Relaxed point defects in HgCd4Te5 (R3m)

Each is one defect in a periodic cell, named by the atoms that it adds and removes. Nearby atoms may have rearranged, and its site needn't be the most stable one. Unless it was free, the lattice is the bulk crystal's, which may come from another functional.

Te in place of one Hg atom (Cd64Hg15Te81, charge +2), relaxed in r2SCAN:
160
Lattice="-18.5587 0 0 -9.2794 -16.0723 0 -9.2794 5.3574 18.9331" pbc="T T T"
Hg -18.561 -16.056 0.017
Hg -20.866 -12.038 0.04
Hg -16.262 -12.035 0.041
Hg -18.558 -8.05 0.041
Hg -23.197 -8.039 0.014
Hg -13.919 -8.033 0.016
Hg -9.285 -7.995 0.026
Hg -11.577 -4.022 0.024
Hg -7.004 -4.035 0.023
Hg -11.592 -11.907 0.069
Hg -6.982 -11.889 0.069
Hg -16.09 -4.08 0.07
Hg -2.506 -4.098 0.093
Hg -13.796 -0.063 0.065
Hg -4.803 -0.099 0.089
Te -25.507 -12.045 2.873
Te -20.875 -12.035 2.864
Te -16.246 -12.036 2.866
Te -11.611 -12.047 2.873
Te -23.199 -8.027 2.852
Te -18.563 -8.037 2.864
Te -13.925 -8.027 2.852
Te -9.283 -8.022 2.86
Te -20.876 -4.025 2.887
Te -16.248 -4.023 2.875
Te -11.603 -4 2.859
Te -6.961 -4 2.858
Te -13.915 0.026 2.872
Te -9.283 0.023 2.855
Te -4.65 0.025 2.884
Te -18.57 0.001 3.012
Cd -23.178 -13.37 3.818
Cd -18.562 -13.38 3.81
Cd -13.944 -13.366 3.821
Cd -27.838 -13.307 3.836
Cd -20.889 -9.362 3.81
Cd -16.239 -9.362 3.81
Cd -11.604 -9.351 3.811
Cd -25.522 -9.35 3.811
Cd -23.223 -5.361 3.817
Cd -18.558 -5.381 3.818
Cd -13.905 -5.359 3.811
Cd -9.283 -5.343 3.812
Cd -20.961 -1.378 3.845
Cd -16.17 -1.374 3.836
Cd -11.588 -1.33 3.812
Cd -6.984 -1.332 3.817
Te -23.2 -13.384 6.645
Te -18.564 -13.385 6.641
Te -13.924 -13.384 6.648
Te -25.521 -9.369 6.644
Te -20.883 -9.364 6.641
Te -16.242 -9.366 6.641
Te -11.601 -9.372 6.644
Te -13.92 -5.354 6.643
Te -9.279 -5.352 6.649
Te -23.202 -5.35 6.647
Te -18.56 -5.348 6.643
Te -11.6 -1.332 6.645
Te -6.965 -1.331 6.648
Te -27.838 -13.397 6.654
Te -20.88 -1.33 6.659
Te -16.243 -1.332 6.654
Cd -27.84 -10.707 7.588
Cd -23.201 -10.704 7.587
Cd -18.564 -10.707 7.575
Cd -13.925 -10.704 7.586
Cd -25.522 -6.693 7.6
Cd -20.883 -6.69 7.588
Cd -16.239 -6.692 7.587
Cd -11.598 -6.693 7.594
Cd -23.211 -2.676 7.593
Cd -18.561 -2.68 7.594
Cd -13.915 -2.679 7.589
Cd -9.284 -2.677 7.599
Cd -16.23 1.347 7.591
Cd -11.6 1.343 7.588
Cd -6.971 1.346 7.586
Cd -20.891 1.35 7.592
Te -27.839 -10.707 10.422
Te -23.203 -10.704 10.426
Te -18.561 -10.708 10.416
Te -13.917 -10.704 10.423
Te -25.517 -6.688 10.438
Te -20.881 -6.685 10.427
Te -16.239 -6.686 10.425
Te -11.597 -6.686 10.432
Te -23.201 -2.672 10.427
Te -18.559 -2.667 10.425
Te -13.921 -2.673 10.423
Te -9.28 -2.669 10.438
Te -20.879 1.347 10.423
Te -16.24 1.347 10.421
Te -11.602 1.341 10.427
Te -6.963 1.343 10.423
Cd -20.884 -12.05 11.335
Cd -16.241 -12.049 11.332
Cd -18.561 -8.03 11.337
Cd -30.158 -12.048 11.352
Cd -25.522 -12.049 11.353
Cd -27.839 -8.03 11.367
Cd -23.198 -8.028 11.367
Cd -13.919 -8.026 11.356
Cd -25.521 -4.011 11.372
Cd -20.88 -4.006 11.358
Cd -16.241 -4.007 11.358
Cd -11.602 -4.01 11.369
Cd -23.2 0.005 11.351
Cd -18.56 0.009 11.358
Cd -13.925 0.002 11.355
Cd -9.282 0.008 11.367
Te -20.882 -12.053 14.193
Te -30.151 -12.046 14.197
Te -25.519 -12.046 14.197
Te -16.229 -12.05 14.188
Te -32.468 -8.023 14.206
Te -27.835 -8.028 14.212
Te -23.195 -8.028 14.22
Te -18.556 -8.026 14.195
Te -30.157 -4.009 14.213
Te -25.519 -4.011 14.217
Te -20.88 -4.008 14.201
Te -16.237 -4.009 14.202
Te -27.838 0.01 14.22
Te -23.197 0.001 14.195
Te -18.559 0.008 14.2
Te -13.923 -0.002 14.199
Cd -30.154 -9.374 15.128
Cd -25.519 -9.375 15.13
Cd -20.867 -9.377 15.071
Cd -16.237 -9.371 15.061
Cd -27.839 -5.351 15.139
Cd -23.196 -5.345 15.135
Cd -18.56 -5.343 15.105
Cd -13.922 -5.345 15.134
Cd -25.513 -1.333 15.133
Cd -20.876 -1.331 15.134
Cd -16.247 -1.333 15.137
Cd -11.606 -1.332 15.134
Cd -23.185 2.675 15.101
Cd -18.557 2.682 15.134
Cd -13.927 2.674 15.098
Cd -9.275 2.7 15.066
Te -34.679 -9.291 17.946
Te -13.951 2.673 17.949
Te -30.155 -9.342 17.973
Te -25.518 -9.341 17.975
Te -20.977 -9.341 17.969
Te -32.464 -5.361 17.978
Te -23.215 -5.361 17.979
Te -27.841 -5.347 17.981
Te -18.568 -5.325 17.955
Te -30.139 -1.342 17.979
Te -25.535 -1.34 17.978
Te -20.889 -1.328 17.978
Te -16.231 -1.339 17.98
Te -27.856 2.584 17.967
Te -23.18 2.686 17.951
Te -18.562 2.703 17.978
Te -18.555 -10.718 18.881

Te in place of one Cd atom (Cd63Hg16Te81, charge +2), relaxed in r2SCAN:
160
Lattice="-18.5587 0 0 -9.2794 -16.0723 0 -9.2794 5.3574 18.9331" pbc="T T T"
Hg -23.198 -16.044 0.01
Hg -18.563 -15.994 0.004
Hg -13.92 -16.045 0.005
Hg -25.489 -12.071 0.01
Hg -11.625 -12.066 0.009
Hg -20.872 -12.048 0.007
Hg -16.253 -12.05 0.007
Hg -23.13 -8.08 0.007
Hg -13.995 -8.08 0.002
Hg -18.561 -8.047 0.006
Hg -20.855 -4.035 0.004
Hg -16.265 -4.035 0.012
Hg -18.559 -0.005 0.023
Te -6.856 -3.953 2.739
Te -20.882 -12.044 2.849
Te -16.235 -12.047 2.849
Te -11.583 -12.043 2.85
Te -9.294 -8.12 2.755
Te -23.193 -8.025 2.846
Te -18.56 -8.014 2.846
Te -13.932 -8.031 2.844
Te -20.874 -3.991 2.846
Te -11.685 -3.981 2.758
Te -9.285 0.012 2.846
Te -4.631 0.003 2.848
Te -25.527 -12.039 2.852
Te -16.229 -3.993 2.852
Te -18.553 0.016 2.858
Te -13.922 -0.003 2.853
Cd -27.833 -13.39 3.806
Cd -23.197 -13.386 3.793
Cd -18.562 -13.371 3.799
Cd -13.916 -13.382 3.793
Cd -25.457 -9.388 3.827
Cd -20.865 -9.372 3.799
Cd -16.263 -9.376 3.8
Cd -11.678 -9.397 3.836
Cd -23.134 -5.38 3.818
Cd -13.986 -5.398 3.833
Te -9.282 -5.359 3.798
Cd -18.555 -5.342 3.795
Cd -20.868 -1.32 3.803
Cd -16.244 -1.323 3.807
Cd -11.594 -1.276 3.825
Cd -6.967 -1.261 3.817
Te -27.835 -13.396 6.636
Te -23.204 -13.396 6.624
Te -18.559 -13.388 6.633
Te -13.911 -13.393 6.627
Te -25.524 -9.388 6.642
Te -20.878 -9.366 6.633
Te -16.241 -9.364 6.634
Te -11.59 -9.391 6.648
Te -23.189 -5.334 6.635
Te -18.563 -5.338 6.628
Te -13.937 -5.335 6.645
Te -20.869 -1.328 6.632
Te -16.245 -1.328 6.635
Te -11.619 -1.339 6.639
Te -6.94 -1.336 6.633
Te -9.29 -5.363 6.786
Cd -27.834 -10.742 7.603
Cd -23.179 -10.727 7.581
Cd -18.56 -10.71 7.59
Cd -13.941 -10.725 7.586
Cd -11.711 -6.754 7.621
Cd -25.42 -6.749 7.611
Cd -20.864 -6.696 7.583
Cd -16.267 -6.696 7.587
Cd -23.172 -2.66 7.599
Cd -18.558 -2.669 7.587
Cd -13.946 -2.66 7.603
Cd -9.279 -2.567 7.608
Cd -20.874 1.343 7.587
Cd -16.239 1.341 7.586
Cd -11.602 1.359 7.581
Cd -6.956 1.36 7.583
Te -27.839 -10.717 10.426
Te -23.204 -10.712 10.411
Te -18.56 -10.71 10.424
Te -13.919 -10.712 10.416
Te -25.526 -6.687 10.423
Te -20.882 -6.691 10.413
Te -16.24 -6.692 10.417
Te -11.596 -6.692 10.431
Te -23.194 -2.669 10.424
Te -18.557 -2.672 10.416
Te -13.927 -2.672 10.425
Te -9.282 -2.685 10.422
Te -20.875 1.345 10.416
Te -16.241 1.339 10.414
Te -11.603 1.34 10.411
Te -6.961 1.34 10.415
Cd -30.165 -12.057 11.359
Cd -25.517 -12.06 11.354
Cd -20.882 -12.053 11.358
Cd -16.241 -12.053 11.362
Cd -27.839 -8.047 11.365
Cd -23.194 -8.04 11.358
Cd -18.562 -8.031 11.363
Cd -13.932 -8.04 11.363
Cd -25.507 -4.006 11.362
Cd -20.872 -4.016 11.354
Cd -16.248 -4.017 11.358
Cd -11.615 -4.009 11.363
Cd -23.196 0.012 11.358
Cd -18.559 0.002 11.355
Cd -13.924 0.008 11.356
Cd -9.284 0.009 11.358
Te -25.509 -12.051 14.196
Te -20.874 -12.05 14.202
Te -34.797 -12.05 14.207
Te -27.837 -8.03 14.2
Te -23.197 -8.034 14.197
Te -18.558 -8.033 14.208
Te -13.918 -8.037 14.2
Te -25.518 -4.015 14.197
Te -20.872 -4.021 14.196
Te -16.24 -4.023 14.199
Te -11.597 -4.015 14.196
Te -23.199 0.011 14.201
Te -18.559 0.003 14.203
Te -13.913 0.01 14.197
Te -9.278 0.001 14.197
Te -20.885 4.019 14.201
Cd -30.156 -9.375 15.125
Cd -25.519 -9.373 15.124
Cd -20.878 -9.374 15.139
Cd -16.239 -9.373 15.141
Cd -27.838 -5.354 15.131
Cd -23.198 -5.356 15.123
Cd -18.558 -5.361 15.144
Cd -13.916 -5.358 15.12
Cd -25.516 -1.339 15.123
Cd -20.886 -1.342 15.102
Cd -16.231 -1.343 15.092
Cd -11.598 -1.339 15.122
Cd -23.205 2.685 15.148
Cd -18.558 2.688 15.098
Cd -13.913 2.685 15.134
Cd -9.278 2.679 15.135
Te -34.803 -9.378 17.988
Te -30.168 -9.362 17.971
Te -25.511 -9.364 17.97
Te -20.87 -9.373 17.986
Te -32.475 -5.368 17.965
Te -27.839 -5.354 17.972
Te -23.202 -5.369 17.97
Te -18.552 -5.385 18.002
Te -20.934 -1.361 17.967
Te -16.182 -1.362 17.955
Te -30.147 -1.335 17.968
Te -25.53 -1.331 17.967
Te -27.836 2.687 17.982
Te -23.225 2.697 18.003
Te -18.555 2.742 17.961
Te -13.889 2.697 17.988
Hg -18.556 -2.659 18.655
Hg -20.866 1.34 18.678
Hg -16.245 1.337 18.687

One Hg vacancy (Cd64Hg15Te80, charge -2), relaxed in r2SCAN:
159
Lattice="-18.5587 0 0 -9.2794 -16.0723 0 -9.2794 5.3574 18.9331" pbc="T T T"
Te -18.562 -0.002 2.543
Te -25.549 -12.079 2.789
Te -20.89 -12.062 2.828
Te -16.22 -12.063 2.826
Te -11.568 -12.083 2.785
Te -23.199 -8.034 2.829
Te -18.557 -8.016 2.824
Te -13.919 -8.033 2.826
Te -9.28 -8.044 2.824
Te -20.875 -3.978 2.784
Te -16.257 -3.976 2.781
Te -11.609 -4.015 2.824
Te -6.954 -4.014 2.825
Te -13.963 -0.009 2.79
Te -9.28 -0.002 2.826
Te -4.601 -0.013 2.789
Cd -27.84 -13.554 3.707
Cd -23.244 -13.417 3.727
Cd -18.556 -13.389 3.748
Cd -13.873 -13.421 3.727
Cd -25.52 -9.42 3.735
Cd -20.872 -9.377 3.748
Cd -16.245 -9.379 3.746
Cd -11.603 -9.423 3.732
Cd -23.162 -5.335 3.734
Cd -18.564 -5.305 3.724
Cd -13.968 -5.332 3.73
Cd -20.745 -1.264 3.708
Cd -16.381 -1.264 3.709
Cd -11.644 -1.318 3.733
Cd -6.922 -1.317 3.734
Cd -9.282 -5.359 3.75
Te -27.841 -13.405 6.574
Te -23.209 -13.399 6.593
Te -18.559 -13.395 6.604
Te -13.909 -13.399 6.594
Te -25.519 -9.382 6.595
Te -20.879 -9.375 6.604
Te -16.237 -9.373 6.603
Te -11.601 -9.38 6.594
Te -23.192 -5.355 6.595
Te -13.929 -5.352 6.593
Te -9.281 -5.356 6.609
Te -18.56 -5.345 6.59
Te -20.872 -1.333 6.575
Te -16.251 -1.335 6.576
Te -11.609 -1.335 6.594
Te -6.957 -1.335 6.595
Cd -27.842 -10.736 7.533
Cd -25.512 -6.702 7.541
Cd -11.612 -6.7 7.542
Cd -23.185 -2.67 7.533
Cd -18.564 -2.663 7.538
Cd -13.942 -2.669 7.534
Cd -9.284 -2.669 7.544
Cd -20.866 1.329 7.54
Cd -16.258 1.329 7.537
Cd -23.203 -10.727 7.553
Cd -18.559 -10.716 7.563
Cd -13.918 -10.726 7.554
Cd -20.871 -6.69 7.553
Cd -16.251 -6.689 7.554
Cd -11.612 1.342 7.554
Cd -6.949 1.343 7.555
Te -27.839 -10.717 10.383
Te -23.197 -10.717 10.399
Te -18.559 -10.714 10.408
Te -13.92 -10.715 10.401
Te -25.513 -6.699 10.392
Te -20.875 -6.697 10.399
Te -16.241 -6.696 10.402
Te -11.603 -6.698 10.393
Te -23.197 -2.677 10.383
Te -18.56 -2.677 10.387
Te -13.922 -2.677 10.384
Te -9.279 -2.671 10.395
Te -20.878 1.339 10.388
Te -16.241 1.339 10.387
Te -11.599 1.34 10.402
Te -6.958 1.344 10.402
Cd -30.157 -12.058 11.349
Cd -25.523 -12.058 11.348
Cd -27.839 -8.038 11.339
Cd -25.518 -4.019 11.34
Cd -20.88 -4.016 11.349
Cd -16.242 -4.014 11.349
Cd -11.601 -4.017 11.339
Cd -18.561 -0.001 11.341
Cd -13.925 -0.001 11.349
Cd -20.88 -12.056 11.387
Cd -16.239 -12.054 11.391
Cd -23.195 -8.04 11.365
Cd -18.56 -8.038 11.392
Cd -13.924 -8.038 11.368
Cd -23.197 -0.002 11.35
Cd -9.279 0.006 11.371
Te -25.509 -12.055 14.186
Te -20.861 -12.045 14.214
Te -16.256 -12.044 14.218
Te -18.559 -8.062 14.22
Te -27.834 -8.037 14.181
Te -23.181 -8.047 14.204
Te -13.928 -8.043 14.206
Te -25.514 -4.018 14.183
Te -20.872 -4.026 14.188
Te -16.238 -4.027 14.188
Te -11.591 -4.016 14.182
Te -23.198 0.005 14.188
Te -18.554 -0.001 14.181
Te -13.911 0.004 14.186
Te -9.275 0.021 14.21
Te -20.882 4.016 14.187
Cd -30.158 -9.373 15.14
Cd -25.513 -9.373 15.141
Cd -27.834 -5.36 15.135
Cd -23.2 -5.367 15.144
Cd -13.909 -5.362 15.141
Cd -25.523 -1.341 15.142
Cd -20.882 -1.346 15.131
Cd -16.228 -1.347 15.131
Cd -11.589 -1.339 15.142
Cd -18.556 2.684 15.133
Cd -18.557 -5.388 15.166
Cd -23.219 2.689 15.167
Cd -13.897 2.689 15.164
Cd -20.89 -9.378 15.28
Cd -16.226 -9.372 15.273
Cd -9.283 2.671 15.281
Te -35.068 -9.532 18.049
Te -30.18 -9.387 17.972
Te -25.49 -9.388 17.972
Te -32.489 -5.369 17.974
Te -27.833 -5.356 17.968
Te -23.168 -5.38 17.977
Te -18.555 -5.42 17.991
Te -30.15 -1.301 17.974
Te -25.52 -1.309 17.974
Te -20.876 -1.339 17.969
Te -16.242 -1.342 17.97
Te -23.252 2.702 17.99
Te -18.561 2.668 17.97
Te -13.877 2.703 17.987
Te -20.586 -9.563 18.053
Te -27.848 3.029 18.053
Hg -32.639 -10.606 18.826
Hg -23.036 -10.599 18.823
Hg -34.765 -6.893 18.827
Hg -20.896 -6.918 18.821
Hg -29.975 1.431 18.822
Hg -25.727 1.418 18.814
Hg -27.842 -10.712 18.902
Hg -30.164 -6.708 18.905
Hg -25.505 -6.705 18.903
Hg -27.842 -2.667 18.9
Hg -23.212 -2.691 18.903
Hg -18.565 -2.748 18.891
Hg -13.907 -2.68 18.905
Hg -20.941 1.364 18.892
Hg -16.189 1.363 18.892

One Cd vacancy (Cd63Hg16Te80, charge -2), relaxed in r2SCAN:
159
Lattice="-18.5587 0 0 -9.2794 -16.0723 0 -9.2794 5.3574 18.9331" pbc="T T T"
Te -25.514 -12.051 2.824
Te -20.868 -12.045 2.791
Te -16.257 -12.043 2.786
Te -11.603 -12.05 2.824
Te -23.189 -8.039 2.813
Te -18.556 -8.047 2.79
Te -13.925 -8.039 2.812
Te -9.276 -8.034 2.833
Te -20.877 -4.021 2.822
Te -16.237 -4.021 2.823
Te -11.599 -4.016 2.832
Te -6.957 -4.016 2.832
Te -18.558 0.002 2.832
Te -13.914 0.004 2.823
Te -9.28 0.011 2.811
Te -4.643 0.005 2.822
Cd -23.184 -13.384 3.749
Cd -13.942 -13.38 3.743
Cd -18.559 -5.375 3.747
Cd -27.84 -13.387 3.765
Cd -18.562 -13.38 3.754
Cd -25.506 -9.372 3.771
Cd -20.866 -9.382 3.754
Cd -16.25 -9.381 3.754
Cd -11.609 -9.371 3.77
Cd -23.194 -5.368 3.77
Cd -13.922 -5.368 3.77
Cd -9.279 -5.355 3.786
Cd -20.885 -1.341 3.762
Cd -16.234 -1.341 3.764
Cd -11.591 -1.331 3.77
Cd -6.969 -1.33 3.77
Te -27.838 -13.384 6.616
Te -23.189 -13.387 6.603
Te -18.559 -13.389 6.607
Te -13.93 -13.385 6.598
Te -25.514 -9.369 6.621
Te -20.876 -9.374 6.607
Te -16.24 -9.374 6.607
Te -11.598 -9.37 6.62
Te -23.2 -5.358 6.62
Te -18.558 -5.364 6.601
Te -13.916 -5.359 6.619
Te -9.277 -5.357 6.635
Te -20.885 -1.336 6.614
Te -16.231 -1.341 6.617
Te -11.594 -1.339 6.62
Te -6.964 -1.338 6.62
Cd -27.836 -10.707 7.591
Cd -23.195 -10.713 7.575
Cd -18.559 -10.714 7.563
Cd -13.922 -10.712 7.573
Cd -25.516 -6.697 7.619
Cd -20.879 -6.698 7.573
Cd -16.24 -6.698 7.572
Cd -11.599 -6.697 7.615
Cd -23.204 -2.68 7.588
Cd -18.561 -2.681 7.552
Cd -13.913 -2.682 7.591
Cd -9.28 -2.679 7.619
Cd -20.887 1.347 7.553
Cd -16.235 1.343 7.554
Cd -11.598 1.341 7.573
Cd -6.963 1.342 7.574
Te -27.836 -10.691 10.428
Te -23.204 -10.706 10.413
Te -18.559 -10.713 10.404
Te -13.913 -10.705 10.411
Te -25.542 -6.68 10.45
Te -20.887 -6.693 10.412
Te -16.232 -6.692 10.411
Te -11.573 -6.681 10.444
Te -23.214 -2.685 10.425
Te -18.558 -2.675 10.394
Te -13.898 -2.69 10.43
Te -20.877 1.345 10.395
Te -16.239 1.34 10.395
Te -11.598 1.332 10.41
Te -6.963 1.334 10.413
Te -9.277 -2.708 10.45
Cd -18.561 0.002 11.346
Cd -30.147 -12.052 11.362
Cd -25.531 -12.057 11.361
Cd -20.889 -12.059 11.35
Cd -16.232 -12.056 11.351
Cd -23.229 -8.018 11.39
Cd -18.561 -8.025 11.351
Cd -13.891 -8.015 11.383
Cd -20.882 -4.005 11.359
Cd -16.236 -4.004 11.358
Cd -23.191 -0.006 11.359
Cd -13.929 -0.01 11.36
Cd -9.282 -0.035 11.386
Cd -27.84 -8.043 11.533
Cd -25.509 -4.013 11.53
Cd -11.606 -4.018 11.532
Te -20.876 -12.054 14.193
Te -30.147 -12.034 14.197
Te -25.519 -12.04 14.195
Te -32.444 -8.015 14.213
Te -23.231 -8.017 14.221
Te -18.558 -8.036 14.194
Te -20.885 -4.019 14.194
Te -16.225 -4.017 14.193
Te -27.838 -0.04 14.216
Te -23.196 -0.003 14.193
Te -18.553 0.002 14.183
Te -13.904 -0.012 14.194
Te -25.513 4.018 14.194
Te -27.839 -7.76 14.302
Te -29.93 -4.161 14.302
Te -25.729 -4.135 14.3
Cd -20.912 -9.358 15.123
Cd -16.206 -9.358 15.122
Cd -30.02 -9.309 15.063
Cd -25.663 -9.317 15.06
Cd -23.311 -5.269 15.066
Cd -18.557 -5.346 15.13
Cd -13.805 -5.267 15.065
Cd -25.492 -1.474 15.064
Cd -11.616 -1.498 15.063
Cd -20.875 -1.342 15.125
Cd -16.232 -1.34 15.126
Cd -9.278 2.64 15.12
Cd -23.181 2.676 15.132
Cd -18.556 2.683 15.125
Cd -13.928 2.67 15.127
Te -27.838 -5.357 17.583
Te -30.148 -9.318 17.938
Te -25.528 -9.32 17.933
Te -32.426 -5.378 17.939
Te -23.25 -5.375 17.938
Te -30.113 -1.375 17.937
Te -25.555 -1.373 17.937
Te -34.787 -9.369 17.973
Te -20.889 -9.37 17.972
Te -18.559 -5.36 17.975
Te -20.888 -1.346 17.968
Te -16.217 -1.349 17.969
Te -27.838 2.666 17.971
Te -23.197 2.681 17.976
Te -18.554 2.698 17.969
Te -13.915 2.682 17.972
Hg -32.426 -10.688 18.888
Hg -27.841 -10.656 18.868
Hg -23.258 -10.691 18.887
Hg -18.563 -10.718 18.897
Hg -20.934 -6.667 18.889
Hg -16.191 -6.665 18.889
Hg -29.962 -6.586 18.866
Hg -25.719 -6.59 18.86
Hg -27.838 -2.908 18.866
Hg -32.423 -2.712 18.871
Hg -23.248 -2.709 18.869
Hg -18.556 -2.672 18.904
Hg -25.518 1.277 18.887
Hg -20.87 1.334 18.903
Hg -16.246 1.332 18.903
Hg -11.608 1.276 18.886
